Relaxed crystal structures

CoF2 (P42/mnm), relaxed in r2SCAN+rVV10:
{"group": "P4_2/mnm", "cell": {"a": 4.628, "c": 3.199}, "sites": [["Co", "2a", 0, 0, 0], ["F", "4f", 0.3043, 0.3043, 0]]}

NiCo2O3 (P-3m1), relaxed in r2SCAN+rVV10:
{"group": "P-3m1", "cell": {"a": 2.967, "c": 7.251}, "sites": [["Ni", "1a", 0, 0, 0], ["O", "2d", "1/3", "2/3", 0.1634], ["Co", "2d", "2/3", "1/3", 0.3317], ["O", "1b", 0, 0, 0.5]]}

CoI2 (P42/nmc), relaxed in r2SCAN+rVV10:
{"group": "P4_2/nmc", "origin": 1, "cell": {"a": 4.104, "c": 12.293}, "sites": [["Co", "2a", 0, 0, 0], ["I", "4d", 0, 0.5, 0.1271]]}

CoCl2 (P42/nmc), relaxed in r2SCAN+rVV10:
{"group": "P4_2/nmc", "origin": 1, "cell": {"a": 3.639, "c": 10.479}, "sites": [["Co", "2a", 0, 0, 0], ["Cl", "4d", 0, 0.5, 0.1271]]}

CoI2 (Pmc21), relaxed in r2SCAN+rVV10:
{"group": "Pmc2_1", "cell": {"a": 4.108, "b": 7.43, "c": 6.885}, "sites": [["Co", "2a", 0, 0.1597, 0], ["I", "2a", 0, 0.166, 0.3746], ["I", "2b", 0.5, 0.3356, 0.8754]]}

NiCo3O3F2 (P3m1), relaxed in r2SCAN+rVV10:
{"group": "P3m1", "cell": {"a": 3.011, "c": 11.485}, "sites": [["F", "1a", 0, 0, 0], ["Co", "1b", "1/3", "2/3", 0.0892], ["O", "1c", "2/3", "1/3", 0.1937], ["Ni", "1a", 0, 0, 0.2955], ["O", "1b", "1/3", "2/3", 0.3972], ["Co", "1c", "2/3", "1/3", 0.5018], ["O", "1a", 0, 0, 0.6066], ["Co", "1b", "1/3", "2/3", 0.7113], ["F", "1c", "2/3", "1/3", 0.8007]]}

CoI2 (P-4m2), relaxed in r2SCAN+rVV10:
{"group": "P-4m2", "cell": {"a": 4.101, "c": 6.172}, "sites": [["Co", "1a", 0, 0, 0], ["I", "2g", 0, 0.5, 0.2534]]}
